Relaxed structures from a DFT study of one Y atom on free-standing graphene with a trivacancy

They can include metastable forms and reference structures, such as a clean host or a free molecule. Learned potentials proposed many of the starting structures, and made any amorphous part.

A slab (C69Y, net moment 1 μB), relaxed in r2SCAN+rVV10:
70
Lattice="14.7285 0 0 -7.3642 12.7552 0 0 0 14" pbc="T T F"
C -1.202 2.283 6.436
C -1.225 3.698 6.407
C 1.227 3.703 6.438
C 11.051 3.682 6.439
C -2.456 4.401 6.415
C -0.001 4.407 6.406
C 7.365 4.388 6.448
C 9.823 4.389 6.431
C -2.458 5.814 6.418
C -0.003 5.825 6.422
C 7.363 5.808 6.432
C 9.819 5.807 6.421
C -3.685 6.518 6.429
C -1.23 6.528 6.433
C 8.588 6.515 6.427
C 12.291 1.538 6.516
C 0.007 1.583 6.451
C 7.366 1.562 6.53
C 9.827 1.555 6.522
C 1.212 2.29 6.481
C 3.682 2.269 6.54
C 6.139 2.269 6.521
C 8.593 2.266 6.498
C 11.054 2.258 6.495
C 3.681 3.689 6.479
C 6.138 3.682 6.475
C 8.593 3.68 6.455
C 2.457 4.405 6.454
C 4.907 4.393 6.464
C 2.453 5.816 6.451
C 4.906 5.809 6.454
C 1.223 6.528 6.452
C 3.679 6.518 6.465
C 6.135 6.514 6.452
C -3.683 7.935 6.472
C -1.232 7.945 6.479
C 1.221 7.943 6.495
C 3.673 7.933 6.509
C 6.131 7.931 6.501
C 8.587 7.935 6.466
C -4.908 8.637 6.499
C 2.45 8.645 6.534
C 4.898 8.632 6.545
C 7.356 8.631 6.517
C -2.461 8.65 6.507
C -0.005 8.651 6.511
C 4.898 0.148 6.611
C 7.364 0.143 6.563
C 9.83 0.142 6.565
C 12.284 0.137 6.614
C 2.452 1.557 6.592
C 4.907 1.561 6.566
C -4.911 10.054 6.599
C -2.466 10.071 6.577
C -0.005 10.072 6.551
C 2.452 10.065 6.58
C 7.354 10.074 6.623
C -3.683 10.773 6.642
C -1.23 10.779 6.577
C 1.22 10.776 6.568
C 3.668 10.762 6.64
C -1.232 12.193 6.586
C 1.23 12.19 6.57
C 3.71 12.192 6.616
C 4.894 10.047 6.661
C -6.121 10.719 6.678
C -3.711 12.205 6.691
C 2.45 0.165 6.767
C 6.094 10.715 6.808
Y 7.397 12.394 7.594
